Relaxed structures: GaHf on amorphous ZrO2

The learned potential PET-MAD made the oxide and the electrode by melting and quenching. DFT then relaxed the atoms toward forces of 0.1 eV/Å.

A periodic stack of oxide and electrode (Ga30Hf29O84Zr42), relaxed in r2SCAN:
185
Lattice="10.5 0 0 0 10.5 0 0 0 25.493" pbc="T T T"
O 6.689 5.848 0.001
Zr 1.196 6.342 0.193
O 9.266 1.266 0.267
Zr 5.346 9.913 0.335
Zr 0.54 2.519 0.601
O 6.94 0.342 0.706
Zr 9.687 9.639 0.735
O 0.879 4.522 0.914
O 8.064 8.227 0.953
O 0.865 0.44 1.222
O 5.42 3.192 1.199
O 0.442 8.067 1.282
O 4.101 0.691 1.402
O 2.736 2.817 1.677
O 8.2 3.382 1.674
O 4.894 5.945 1.724
Zr 6.88 4.865 1.808
O 5.505 8.578 1.914
Zr 7.817 1.484 2.149
O 2.296 6.332 2.051
Zr 2.414 0.242 2.416
O 2.887 8.808 2.546
O 8.749 10.07 2.552
O 0.329 2.822 2.764
Zr 1.756 4.46 2.872
Zr 7.321 8.327 2.925
Zr 4.594 2.574 3.027
O 7.737 6.353 2.958
Zr 4.136 7.268 3.03
Zr 1.037 7.719 3.246
O 6.177 1.193 3.339
O 0.192 5.827 3.431
O 6.199 4.048 3.552
O 3.597 4.26 3.777
O 3.056 1.319 3.977
O 9.496 8.143 4.036
O 8.768 1.461 4.12
O 1.048 9.77 4.059
O 5.607 7.662 4.299
O 2.593 7.039 4.545
Zr 10.193 2.872 4.643
Zr 9.527 10.16 4.723
O 7.322 9.533 4.848
Zr 9.221 6.254 4.884
O 1.423 3.918 4.996
O 8.78 4.253 4.957
O 5.018 2.545 5.199
Zr 6.7 4.188 5.449
Zr 6.242 0.785 5.476
O 0.546 1.257 5.6
Zr 2.397 0.077 5.696
Zr 3.35 3.658 5.793
O 7.361 6.282 5.814
O 0.218 6.536 6.102
O 4.457 0.049 6.162
O 7.286 2.417 6.289
O 5.012 4.787 6.337
Zr 6.131 7.902 6.306
Zr 2.118 6.827 6.575
O 1.97 8.819 6.689
O 4.317 7.249 6.844
O 2.788 1.999 6.854
O 2.733 4.96 7.458
Ga 9.318 10.242 7.552
Hf 0.843 1.678 7.703
Hf 4.152 0.952 8.232
Hf 7.875 2.048 8.153
Hf 4.752 5.678 8.155
Ga 6.731 10.004 8.228
Hf 1.577 9.408 8.602
Ga 10.053 3.781 8.838
Ga 6.979 7.099 9.027
Ga 7.078 4.591 9.265
Ga 0.491 6.84 9.401
Hf 2.277 4.29 9.551
Hf 9.098 8.807 9.796
Ga 5.033 3.072 9.861
Ga 2.868 7.125 9.921
Hf 4.801 8.968 10.012
Ga 2.14 1.242 10.171
Hf 9.965 0.994 10.602
Ga 8.337 3.112 10.785
Hf 6.987 0.581 10.914
Hf 8.98 5.946 11.014
Hf 5.151 6.016 11.174
Ga 6.985 8.136 11.372
Ga 0.148 3.737 11.549
Hf 4.238 0.942 11.822
Hf 1.234 9.453 11.856
Ga 3.6 3.906 12.142
Hf 1.631 6.002 12.175
Ga 3.511 8.013 12.408
Hf 6.317 3.448 12.524
Hf 8.745 9.423 12.881
Hf 1.624 2.064 13.082
Ga 7.25 6.28 13.06
Hf 9.028 2.047 13.471
Ga 6.434 0.859 13.724
Hf 5.629 8.698 13.833
Ga 0.157 7.799 13.893
Hf 9.906 5.172 13.989
Ga 3.092 10.261 14.088
Ga 4.296 2.483 14.258
Hf 4.879 5.596 14.264
Ga 2.252 4.506 14.453
Ga 7.407 4.33 14.781
Hf 0.332 10.414 14.987
Hf 2.54 7.325 15.1
Ga 7.796 7.154 15.386
Ga 0.484 2.897 15.532
Hf 7.793 9.983 15.822
Ga 5.077 0.021 16.397
Ga 8.887 1.89 16.419
Hf 6.141 2.664 16.473
Ga 0.989 5.362 16.52
Ga 5.065 7.704 16.614
Ga 2.6 9.674 16.633
Hf 2.944 2.043 16.69
Ga 4.212 4.837 16.776
Hf 10.279 7.824 16.77
Hf 8.924 4.59 16.909
Ga 9.776 10.39 17.59
O 6.531 3.268 18.392
O 2.82 2.385 18.674
O 4.521 5.204 18.734
O 8.342 5.31 18.723
O 0.149 7.66 18.805
Zr 6.465 6.408 19.069
O 7.213 8.147 19.344
O 5.055 0.809 19.383
Zr 4.76 2.973 19.421
Zr 7.167 10.209 19.385
O 1.71 5.145 19.47
Zr 10.29 5.771 19.483
O 10.118 3.562 19.654
Zr 3.222 6.593 19.672
O 2.571 8.641 19.739
O 7.999 1.413 19.864
Zr 0.532 9.444 19.875
Zr 1.561 3.097 20.125
Zr 8.049 3.328 20.086
O 5.05 7.151 20.446
O 9.011 9.658 20.458
Zr 3.789 10.184 20.508
O 1.565 0.673 20.601
O 6.76 5.035 20.695
O 3.477 3.825 20.83
O 6.065 2.71 21.19
O 5.809 9.883 21.289
O 9.962 5.898 21.374
O 2.751 6.401 21.628
O 0.446 8.636 21.839
O 3.656 1.036 21.967
O 8.628 3.384 22.126
O 1.376 3.331 22.181
O 3.739 8.802 22.222
Zr 5.603 7.974 22.256
Zr 9.053 9.561 22.443
Zr 6.422 4.378 22.615
Zr 5.656 1.306 22.665
Zr 2.958 4.621 22.732
O 7.601 8.082 22.695
O 10.147 0.844 22.858
Zr 1.7 1.062 22.9
O 7.548 0.413 22.998
Zr 2.057 7.992 22.96
Zr 9.871 4.967 23.131
O 5.072 5.95 23.077
O 4.475 3.25 23.294
O 7.922 5.545 23.321
O 1.323 5.822 23.594
Zr 8.664 1.986 23.815
O 1.862 9.854 23.758
O 6.8 2.733 23.87
O 4.764 0.861 24.436
O 10.06 3.35 24.441
O 9.431 8.923 24.383
O 5.603 8.227 24.481
Zr 7.996 7.245 24.619
O 2.035 2.12 24.663
O 3.428 4.755 24.94
O 9.759 6.281 24.868
O 2.861 7.436 24.88
Zr 4.66 6.364 25.211
Zr 3.984 2.647 25.339

A periodic stack of oxide and electrode (Ga30Hf29O84Zr42), relaxed in r2SCAN:
185
Lattice="10.5 0 0 0 10.5 0 0 0 25.3623" pbc="T T T"
O 7.821 9.913 0.133
Zr 2.09 3.254 0.306
Zr 6.839 5.769 0.311
Zr 9.37 3.302 0.398
O 2.89 8.597 0.432
O 2.826 1.231 0.557
O 0.553 4.684 0.804
O 0.187 7.292 1.13
O 2.994 6.192 1.213
Zr 9.111 8.866 1.339
O 7.724 2.595 1.386
O 0.202 2.215 1.496
O 8.581 4.997 1.485
O 5.637 1.012 1.693
O 3.346 3.373 2.031
O 5.911 5.052 2
O 0.418 9.817 2.007
Zr 1.847 8.369 2.105
O 8.587 0.022 2.53
Zr 3.809 1.376 2.476
Zr 10.482 5.702 2.616
O 8.291 7.58 2.616
Zr 3.89 5.32 2.748
O 3.238 9.857 2.659
Zr 10.367 1.038 3.084
Zr 7.509 4.03 3.088
O 6.051 9.325 3.279
O 1.703 5.033 3.549
O 6.056 2.728 3.607
O 0.417 7.45 3.632
O 2.912 7.479 3.596
Zr 6.981 0.693 3.682
O 1.912 1.472 3.778
O 5.202 6.894 3.796
O 8.751 2.138 3.997
O 9.298 4.791 3.992
Zr 7.133 7.838 4.194
Zr 4.272 8.939 4.198
O 4.627 0.744 4.433
O 4.077 4.23 4.572
O 7.009 5.347 4.781
O 7.804 9.726 4.963
O 0.034 0.05 5.085
Zr 1.594 7.266 5.284
Zr 5.145 2.551 5.45
Zr 1.913 4.032 5.394
O 2.665 9.336 5.475
O 8.644 7.444 5.602
Zr 1.924 0.697 5.68
O 6.94 1.705 5.738
Zr 5.087 5.891 5.717
O 0.439 2.662 5.765
O 0.462 5.565 5.918
O 5.571 8.039 5.932
Zr 8.861 5.514 5.967
O 3.07 6.138 5.983
Zr 8.908 2.181 6.215
O 3.156 2.37 6.237
Zr 9.37 9.283 6.233
O 0.62 8.237 6.779
O 5.25 4.075 6.921
O 8.815 0.475 7.215
O 8.28 3.929 7.221
Ga 6.017 7.582 7.767
Ga 1.798 4.926 8.066
Hf 3.624 2.93 8.275
Hf 6.443 4.977 8.332
Ga 1.935 0.436 8.72
Hf 0.698 8.41 8.783
Ga 8.377 7.614 9.029
Hf 9.477 0.432 9.134
Ga 6.195 1.876 9.076
Ga 10.113 5.814 9.08
Ga 0.732 2.619 9.178
Hf 8.718 3.439 9.553
Ga 3.967 5.655 9.637
Ga 6.838 9.81 9.575
Hf 4.299 0.117 10.111
Ga 3.197 8.084 10.538
Hf 5.873 7.356 10.552
Hf 1.607 4.764 10.762
Ga 2.613 2.142 10.884
Hf 5.232 3.625 10.983
Ga 1.046 7.386 11.433
Hf 8.849 9.001 11.384
Hf 7.564 1.27 11.514
Hf 1.245 10.163 11.468
Hf 9.072 6.078 11.571
Hf 10.416 2.614 12.06
Ga 7.908 3.785 12.187
Ga 6.101 9.479 12.156
Ga 4.919 1.287 12.548
Ga 6.448 5.627 12.634
Hf 3.528 5.942 12.829
Hf 3.562 9.205 13.179
Ga 9.585 0.146 13.331
Ga 0.742 5.139 13.356
Hf 2.668 3.012 13.536
Hf 0.578 8.15 13.924
Ga 8.312 7.939 13.989
Hf 5.897 3.332 14.109
Ga 8.464 2.283 14.179
Hf 5.628 7.526 14.304
Ga 1.515 0.426 14.381
Hf 6.882 10.448 14.535
Hf 8.74 5.215 14.61
Ga 4.236 1.134 14.919
Ga 0.226 3.106 15.179
Ga 3.041 7.385 15.296
Ga 3.849 4.779 15.488
Ga 9.385 9.938 15.938
Ga 6.365 5.326 16.079
Ga 9.766 7.32 16.248
Hf 1.274 5.471 16.269
Hf 4.526 9.569 16.606
Hf 7.185 8.105 16.677
Hf 2.231 1.762 16.764
Hf 1.506 9.146 16.797
Hf 8.322 2.93 16.861
Hf 5.114 2.677 17.062
Ga 6.884 0.526 17.234
Ga 10.289 1.024 17.825
O 1.144 5.364 18.272
O 3.569 8.9 18.285
O 7.653 8.7 18.503
O 8.359 3.788 18.728
O 5.419 3.597 18.855
O 1.255 8.632 18.934
Zr 9.645 8.614 18.894
Zr 2.638 6.92 19.108
O 9.555 0.1 19.445
Zr 10.073 4.649 19.427
Zr 5.708 8.928 19.427
O 9.588 6.557 19.556
Zr 2.523 10.324 19.569
Zr 3.708 3.211 19.976
O 4.429 7.307 20.024
O 2.969 5.059 20.096
O 2.232 1.816 20.183
Zr 6.898 3.526 20.321
O 6.889 7.335 20.39
O 4.284 10.187 20.493
O 6.779 10.424 20.481
O 1.831 7.094 21.014
O 5.213 2.337 21.182
O 0.479 3.931 21.22
O 8.541 4.683 21.166
O 9.452 8.696 21.216
Zr 8.67 0.197 21.282
Zr 8.565 6.774 21.417
O 1.465 10.163 21.396
O 7.919 2.213 21.457
O 5.855 4.763 21.533
Zr 5.396 6.841 21.753
Zr 1.934 5.294 22.04
Zr 5.493 0.357 22.102
O 10.164 1.369 22.138
O 2.999 3.448 22.076
Zr 1.683 1.726 22.165
Zr 0.957 8.456 22.384
O 10.368 6.465 22.456
O 5.351 8.726 22.529
Zr 9.344 3.216 22.634
O 3.899 5.919 22.843
O 7.239 6.962 22.926
O 7.422 10.259 22.934
O 3.326 0.82 22.986
Zr 4.916 3.654 23.158
O 2.718 8.554 23.421
O 5.762 1.897 23.724
O 0.889 2.855 23.918
O 1.674 5.96 24.04
O 9.216 4.698 24.133
O 10.427 8.468 24.099
Zr 6.829 8.642 24.126
O 8.535 2.171 24.301
O 6.328 4.488 24.362
Zr 10.234 6.448 24.607
O 3.586 3.924 24.658
Zr 3.379 6.901 24.691
O 5.355 10.102 24.693
Zr 3.409 10.214 24.668
O 5.458 7.183 25.067
Zr 6.855 1.224 25.339
O 8.231 7.337 25.279

A periodic stack of oxide and electrode (Ga30Hf29O84Zr42), relaxed in r2SCAN:
185
Lattice="10.5 0 0 0 10.5 0 0 0 25.2748" pbc="T T T"
O 2.428 2.254 0.033
Zr 3.575 4.266 0.226
Zr 7.105 9.444 0.242
O 8.893 3.438 0.352
O 1.283 8.314 0.392
Zr 7.012 2.239 0.531
O 4.88 2.507 0.636
O 5.264 5.412 0.551
O 0.391 0.838 0.872
O 9.302 8.944 0.892
O 8.147 0.642 1.072
O 2.522 5.981 1.128
O 5.67 0.199 1.153
O 2.989 10.4 1.299
O 7.755 5.833 1.476
O 0.738 3.397 1.725
O 10.359 5.95 1.663
O 4.478 8.179 1.794
Zr 5.872 6.706 2.04
Zr 2.497 8.157 1.986
Zr 2.095 1.723 2.067
O 7.155 8.367 2.142
O 6.906 3.386 2.286
O 3.289 3.674 2.388
Zr 9.05 4.146 2.417
Zr 9.548 0.216 2.505
Zr 9.021 7.37 2.509
Zr 1.667 4.962 2.913
Zr 4.769 10.058 2.949
O 9.215 2.213 3.051
Zr 5.189 2.815 3.279
O 0.853 0.848 3.406
O 3.665 1.3 3.411
O 1.792 6.943 3.443
O 10.053 8.85 3.417
O 2.908 9.334 3.653
O 6.135 1.006 3.772
O 8.624 5.852 3.81
O 5.585 6.288 3.881
O 0.004 4.233 4.06
O 5.603 9.091 4.496
O 8.804 0.276 4.601
O 2.472 4.943 4.898
Zr 10.196 2.153 4.96
O 5.334 3.639 4.978
Zr 2.307 0.234 5.129
O 1.923 2.316 5.173
O 7.848 8.385 5.33
Zr 6.953 10.37 5.334
O 8.402 3.202 5.519
Zr 2.15 6.928 5.532
Zr 6.065 7.297 5.598
Zr 9.364 5.224 5.734
O 0.022 6.94 5.675
Zr 9.954 9.072 5.652
O 0.381 0.485 5.912
O 4.013 7.59 6.002
O 1.685 8.932 6.07
O 7.291 5.63 6.292
O 3.906 0.127 6.354
Zr 6.647 3.379 6.483
Zr 2.384 3.701 6.53
O 6.419 1.354 6.665
O 0.198 3.603 6.686
O 4.16 2.978 7.415
O 9.144 9.517 7.355
Hf 3.373 8.902 7.593
Hf 4.881 0.98 8.078
Ga 2.603 6.058 8.181
Ga 6.296 8.76 8.255
Hf 7.527 5.751 8.392
Hf 9.863 3.555 8.616
Ga 10.112 6.21 8.729
Ga 5.006 6.595 8.805
Ga 2.066 0.816 8.963
Hf 9.101 8.731 9.118
Hf 4.188 3.795 9.338
Ga 7.133 3.192 9.401
Ga 1.313 7.817 9.494
Ga 9.952 0.894 9.64
Ga 6.972 0.147 9.958
Ga 1.561 4.779 10.019
Ga 4.511 9.354 10.17
Ga 3.697 1.379 10.957
Ga 5.965 5.194 10.961
Hf 1.136 2.39 11.205
Hf 8.841 5.159 11.207
Hf 3.482 6.881 11.158
Hf 6.888 7.812 11.182
Hf 1.706 9.701 11.354
Ga 8.899 2.434 11.628
Hf 6.119 2.21 11.818
Ga 9.916 7.719 11.803
Hf 8.868 10.186 11.895
Hf 3.469 4.176 12.43
Ga 0.94 5.621 12.376
Hf 4.685 9.164 12.886
Ga 0.553 0.828 13.444
Ga 7.978 3.96 13.464
Hf 5.989 6.051 13.582
Hf 3.181 1.423 13.733
Hf 0.303 3.509 14.071
Hf 7.366 8.831 14.134
Ga 2.255 9.275 14.134
Ga 5.477 3.309 14.345
Hf 2.652 6.429 14.319
Hf 9.229 6.391 14.257
Ga 10.072 9.175 14.265
Ga 5.829 0.7 14.383
Hf 8.468 1.267 14.515
Ga 2.742 3.541 15.435
Ga 4.744 7.843 15.478
Ga 3.891 10.223 15.842
Hf 7.666 4.041 16.139
Ga 1.209 8.015 16.066
Ga 6.953 6.964 16.169
Hf 1.052 0.458 16.408
Hf 4.696 5.131 16.474
Ga 10.056 2.772 16.61
Hf 0.787 5.273 16.655
Hf 5.085 2.12 16.826
Hf 9.218 8.785 16.956
Hf 6.383 9.779 17.064
Ga 8.576 0.992 17.337
Ga 8.877 6.039 17.269
O 6.191 3.783 17.661
O 1.684 0.318 18.379
O 4.242 5.293 18.493
O 1.243 5.497 18.623
O 4.221 1.986 18.657
O 3.371 8.418 18.822
Zr 3.703 10.347 18.808
O 9.666 8.521 19.022
O 5.833 9.679 19.035
Zr 7.03 5.179 19.051
Zr 2.792 6.657 19.25
Zr 10.348 10.488 19.413
Zr 10.056 6.411 19.735
Zr 4.131 3.661 19.757
Zr 7.57 8.597 19.785
O 8.747 4.65 20.007
O 6.206 6.833 19.967
O 0.274 1.771 20.545
O 1.325 7.391 20.517
O 3.519 0.258 20.848
O 8.614 10.213 20.784
O 5.767 3.839 20.872
O 3.586 5.648 20.987
O 2.809 3.047 21.092
O 8.795 7.298 21.134
O 1.006 9.951 21.108
Zr 9.848 3.405 21.169
O 0.484 5.043 21.337
O 6.283 1.032 21.602
Zr 5.309 6.779 21.722
Zr 1.895 1.159 21.864
O 6.503 8.602 21.89
O 3.86 8.241 21.959
O 8.294 2.745 22.207
Zr 1.783 8.374 22.221
Zr 4.972 10.061 22.191
Zr 8.185 0.744 22.478
Zr 2.18 4.622 22.486
Zr 5.722 2.763 22.671
O 0.938 2.873 22.835
O 6.786 6.03 22.839
Zr 8.362 7.62 23.012
O 4.133 1.424 23.082
O 2.055 6.563 23.298
O 0.008 8.126 23.406
O 4.002 4.157 23.485
O 1.943 10.216 23.48
O 9.935 1.09 23.747
O 8.412 9.559 23.784
O 6.775 1.154 24.055
O 6.629 3.644 24.237
O 9.231 6.037 24.165
O 5.054 9.62 24.169
O 1.407 4.527 24.568
Zr 10.476 9.82 24.677
Zr 7.336 5.413 24.8
O 7.039 7.55 24.814
Zr 0.314 2.672 24.912
Zr 0.699 6.465 24.907
Zr 4.091 0.687 25.058

A periodic stack of oxide and electrode (Ga30Hf29O84Zr42), relaxed in r2SCAN:
185
Lattice="10.5 0 0 0 10.5 0 0 0 25.3563" pbc="T T T"
O 5.624 3.995 0.033
Zr 6.391 1.908 0.134
O 8.229 3.181 0.131
Zr 7.424 5.418 0.075
Zr 3.62 10.134 0.309
O 7.71 0.136 0.439
Zr 3.896 5.356 0.402
O 2.115 6.149 0.732
O 10.043 1.448 1.019
O 0.106 3.971 1.137
O 7.963 7.381 1.153
O 2.267 0.903 1.295
O 10.209 9.207 1.345
O 4.786 1.245 1.381
O 2.999 3.909 1.557
O 2.924 8.812 1.626
O 5.512 9.102 1.572
O 10.428 6.651 1.85
O 7.649 4.769 2.014
O 4.926 6.207 1.964
O 7.112 1.979 2.217
Zr 8.915 2.987 2.16
Zr 1.264 5.125 2.336
Zr 0.647 0.257 2.447
Zr 3.388 2.208 2.649
Zr 6.358 0.126 2.826
Zr 9.129 7.853 2.896
Zr 4.145 7.963 2.924
O 8.104 9.653 3.156
Zr 6.218 5.274 3.36
O 9.785 1.507 3.565
O 10.032 4.12 3.558
O 2.498 6.553 3.604
O 4.784 3.744 3.695
O 1.904 1.343 3.782
O 4.731 1.077 3.902
O 7.6 6.735 3.998
O 0.092 9.302 3.99
O 2.083 3.916 4.074
O 5.48 9.063 4.17
O 2.904 9.022 4.314
O 10.222 6.753 4.493
O 7.291 4.021 4.649
O 5.041 6.444 4.716
O 7.164 0.994 4.777
Zr 0.533 2.689 4.904
Zr 1.412 7.824 4.976
Zr 8.905 10.497 4.987
Zr 3.435 5.068 5.117
Zr 5.863 2.535 5.161
Zr 8.96 5.213 5.161
Zr 4.159 10.153 5.476
Zr 6.669 7.71 5.847
O 8.235 8.86 5.788
O 10.465 0.907 6.035
O 9.936 3.829 6.115
O 2.239 6.314 6.203
O 4.331 1.506 6.284
O 4.785 4.081 6.267
O 8.043 6.239 6.628
O 5.584 9.4 6.66
Hf 0.791 0.691 7.838
Hf 4.178 2.861 7.78
Ga 1.454 3.289 7.832
Ga 2.386 8.822 7.765
Ga 6.864 1.795 8.105
Hf 2.064 5.813 8.169
Ga 9.018 6.15 8.349
Hf 5.7 9.734 8.64
Ga 5.854 6.989 8.664
Ga 3.255 0.43 9.135
Hf 8.774 0.288 9.532
Ga 7.994 8.21 9.538
Ga 4.4 4.929 9.784
Hf 0.387 7.754 9.798
Hf 10.302 4.245 9.973
Hf 3.567 7.73 10.022
Ga 7.968 2.893 10.057
Hf 2.293 2.598 10.499
Hf 7.183 5.507 10.476
Hf 5.324 2.335 10.61
Ga 1.217 10.262 10.717
Ga 2.068 5.609 11.077
Ga 3.957 10.365 11.554
Ga 10.146 1.772 11.677
Hf 6.024 8.48 11.7
Ga 10.134 6.17 12.022
Hf 9.332 9.06 12.015
Hf 7.282 0.719 12.083
Hf 8.374 3.929 12.605
Hf 2.18 8.217 12.605
Hf 4.666 5.334 12.676
Ga 3.654 2.638 12.851
Ga 7.679 6.635 12.942
Hf 0.98 3.739 13.228
Hf 1.834 0.675 13.508
Ga 6.059 2.907 13.745
Hf 5.045 0.211 14.185
Ga 4.875 7.858 14.238
Hf 9.122 1.241 14.296
Ga 2.275 5.985 14.293
Hf 7.597 8.97 14.388
Ga 0.082 9.231 14.411
Hf 9.889 6.602 14.876
Ga 9.134 3.883 15.098
Hf 6.63 5.335 15.23
Hf 3.451 3.485 15.447
Hf 2.595 8.748 15.547
Ga 0.966 1.795 15.92
Ga 4.221 6.163 16.124
Ga 0.842 4.336 16.24
Ga 7.268 0.435 16.291
Ga 3.38 0.777 16.322
Ga 5.733 2.405 16.473
Ga 7.901 7.513 16.71
Ga 1.779 6.478 16.87
Hf 9.857 9.993 16.949
Hf 5.45 8.708 17.119
Ga 8.735 5.159 17.251
Hf 9.029 2.403 17.543
O 5.074 7.32 18.632
O 0.248 9.573 18.702
O 10.46 2.741 18.992
O 5.455 9.884 18.967
O 2.604 1.191 19.097
Zr 7.39 0.122 19.23
O 7.317 5.755 19.219
O 7.672 2.148 19.257
O 2.738 8.269 19.271
Zr 6.636 3.928 19.369
O 4.574 4.331 19.362
O 10.335 6.579 19.363
Zr 3.622 6.35 19.668
Zr 0.519 0.942 19.78
Zr 10.439 4.642 19.777
Zr 6.715 7.382 19.915
Zr 3.586 10.053 19.946
O 2.078 4.776 19.981
Zr 0.775 8.142 20.041
Zr 3.186 2.942 20.078
O 8.09 8.912 20.07
O 8.584 4.119 20.709
O 9.27 0.66 20.751
O 5.131 6.526 21.116
O 1.759 9.958 21.059
O 1.424 2.327 21.189
O 6.77 0.383 21.326
O 4.012 1.298 21.26
O 6.223 3.259 21.265
O 2.452 7.069 21.431
O 4.351 9.155 21.706
Zr 8.058 2.087 21.794
O 0.154 5.26 21.773
O 7.816 7.072 21.781
O 10.399 8.492 21.873
O 3.436 3.772 21.974
Zr 8.498 9.211 22.126
Zr 8.697 5.378 22.421
Zr 2.009 5.328 22.522
Zr 5.22 0.318 22.717
Zr 2.028 8.772 22.892
Zr 2.336 1.994 23.014
O 9.177 3.283 23.002
Zr 5.077 7.399 23.022
Zr 5.28 3.758 23.05
O 8.742 0.432 23.207
O 6.528 8.921 23.167
O 6.627 2.027 23.415
O 6.947 4.955 23.372
O 2.974 0.085 23.616
O 4.027 5.527 23.658
O 1.296 6.848 23.712
O 4.219 2.234 23.909
O 1.568 3.804 23.888
O 0.605 1.396 24.003
O 3.682 8.248 24.148
O 8.905 8.558 24.318
O 9.276 5.741 24.484
O 0.916 9.212 24.527
Zr 10.274 3.116 24.679
O 5.451 10.489 24.726
O 6.024 6.9 24.839
Zr 9.757 10.459 24.904
Zr 0.078 7.378 25.257
Zr 6.948 8.794 25.305

A periodic stack of oxide and electrode (Ga30Hf29O84Zr42), relaxed in r2SCAN:
185
Lattice="10.5 0 0 0 10.5 0 0 0 25.0932" pbc="T T T"
Zr 2.078 2.635 0.224
Zr 2.158 8.057 0.22
Zr 9.714 0.261 0.258
Zr 7.529 2.95 0.377
Zr 9.696 5.695 0.513
O 3.308 4.121 0.943
O 5.927 4.33 0.939
O 0.857 9.518 0.931
O 0.907 6.707 1.005
O 0.735 4.125 1.084
O 6.039 9.697 1.075
O 3.578 6.715 1.173
O 0.707 1.526 1.336
O 6.382 7.152 1.304
O 3.384 9.319 1.279
O 3.42 1.497 1.385
O 6.04 1.73 1.581
O 8.597 1.587 1.697
O 8.617 4.276 1.663
O 8.688 9.527 1.755
O 9.096 6.726 2.181
Zr 4.88 8.13 2.215
Zr 2.062 5.419 2.276
Zr 2.016 0.107 2.353
Zr 4.711 3.194 2.354
Zr 7.212 0.263 2.622
Zr 10.133 2.941 2.681
Zr 7.287 5.821 2.905
Zr 9.423 8.412 3.351
O 6.159 4.078 3.493
O 3.326 4.374 3.532
O 0.535 4.599 3.594
O 5.34 6.639 3.605
O 5.79 9.361 3.634
O 2.49 6.848 3.699
O 0.634 9.691 3.671
O 1.399 1.799 3.791
O 4.044 1.99 3.861
O 3.146 9.762 3.91
O 7.731 7.549 4.073
O 6.518 1.206 4.345
O 9.353 2.28 4.354
O 8.677 10.145 4.378
O 8.326 4.966 4.555
Zr 4.66 0.337 4.795
O 0.11 7.381 4.804
Zr 3.965 5.787 5.048
Zr 0.102 0.809 5.117
Zr 2.018 8.392 5.13
Zr 2.756 2.94 5.293
Zr 10.217 5.499 5.315
Zr 6.144 7.934 5.366
Zr 6.672 3.922 5.509
O 3.987 7.832 5.593
O 4.525 3.879 5.785
Zr 7.641 0.453 6.028
O 2.053 5.013 5.972
O 5.968 5.922 5.975
O 3.522 1.245 6.224
O 1.314 9.991 6.208
O 5.749 9.902 6.307
O 1.122 2.175 6.47
O 7.034 2.324 6.689
O 9.428 0.917 6.947
Ga 8.171 8.175 7.426
Hf 2.334 0.484 7.708
Ga 9.464 5.334 7.933
Hf 6.729 5.964 7.91
Hf 1.709 5.559 7.998
Hf 0.129 2.695 8.325
Ga 2.6 8.201 8.45
Hf 5.939 9.491 8.381
Ga 10.321 7.724 8.586
Hf 6.878 2.243 8.691
Hf 9.028 0.001 8.857
Ga 4.632 6.907 9.269
Ga 2.728 3.246 9.385
Ga 4.443 1.186 9.481
Ga 7.961 4.5 9.866
Hf 5.284 4.33 10.305
Hf 7.725 7.656 10.426
Hf 1.209 0.777 10.509
Hf 10.194 5.634 10.709
Hf 3.874 9.288 10.815
Hf 6.681 0.116 11.004
Hf 1.079 8.273 10.986
Hf 2.743 5.701 11.129
Hf 8.948 2.303 11.19
Ga 1.111 3.32 11.446
Ga 9.439 10.003 11.539
Ga 5.302 7.137 11.887
Hf 3.635 2.122 12.044
Ga 6.407 2.436 12.641
Hf 7.281 5.192 12.654
Ga 4.54 4.77 12.99
Ga 7.773 8.572 13.04
Ga 2.398 10.145 12.996
Ga 9.864 4.272 13.145
Ga 0.758 6.521 13.173
Ga 8.209 0.615 13.47
Hf 0.433 1.538 13.515
Hf 5.166 10.092 13.615
Hf 3.15 7.587 13.783
Hf 10.494 9.009 13.976
Hf 2.162 4.277 14.116
Ga 6.005 7.348 14.429
Hf 8.875 6.601 14.743
Ga 3.042 1.694 14.766
Hf 8.396 2.939 14.937
Hf 5.342 3.017 15.132
Ga 4.182 5.504 15.584
Hf 7.326 9.697 15.695
Ga 6.82 5.132 15.814
Ga 9.723 0.561 15.937
Ga 10.437 4.673 15.87
Ga 4.464 8.591 16.137
Hf 2.023 9.981 16.118
Ga 0.959 2.412 16.164
Ga 4.79 0.558 16.339
Ga 9.791 8.616 16.692
Hf 1.502 6.913 16.796
Ga 6.963 1.712 16.93
Ga 7.199 7.342 17.025
O 2.289 0.106 18.138
O 0.219 6.315 18.463
O 2.809 7.067 18.464
O 7.279 1.004 18.717
Zr 1.926 2.049 18.744
O 6.868 6.885 18.937
O 1.984 4.167 18.958
O 4.927 4.75 19.022
O 8.6 3.933 19.063
Zr 3.062 9.002 19.118
O 0.039 2.354 19.259
O 5.077 9.567 19.309
Zr 6.819 4.887 19.47
Zr -0.001 4.597 19.554
Zr 3.316 5.53 19.776
O 3.624 1.9 19.919
Zr 8.589 1.975 19.872
Zr 10.201 7.748 19.878
Zr 5.501 1.04 19.979
O 1.169 9.13 19.983
O 8.468 8.748 20.054
O 6.56 2.859 20.249
Zr 6.434 8.35 20.254
O 9.272 6.056 20.779
O 1.486 6.37 20.848
O 4.617 7.233 20.869
O 6.791 10.316 21.139
O 9.675 0.646 21.196
O 3.283 9.489 21.292
O 0.269 3.919 21.451
O 3.087 4.401 21.481
O 6.806 5.132 21.495
O 1.617 1.399 21.596
O 5.125 1.708 21.927
O 8.434 2.644 21.873
Zr 1.321 9.883 21.924
O 10.211 8.491 22.017
Zr 3.282 2.467 22.087
Zr 8.554 9.667 22.06
O 7.318 7.892 22.291
Zr 6.499 3.217 22.4
Zr 1.467 5.308 22.517
Zr 10.307 2.212 22.615
Zr 8.325 6.029 22.623
Zr 4.032 8.072 22.658
O 4.736 3.953 23.387
O 1.6 3.321 23.488
O 2.257 8.855 23.491
O 0.266 0.334 23.584
O 10.237 5.598 23.577
O 2.9 6.409 23.683
O 5.479 6.942 23.845
O 5.128 9.476 23.76
O 7.65 4.36 23.872
O 3.329 1.473 23.985
O 6.416 1.841 24.145
O 8.223 9.83 24.129
O 9.327 2.223 24.47
O 8.365 6.933 24.561
Zr 6.851 8.312 24.671
Zr 4.676 5.36 24.759
Zr 4.95 0.673 24.945
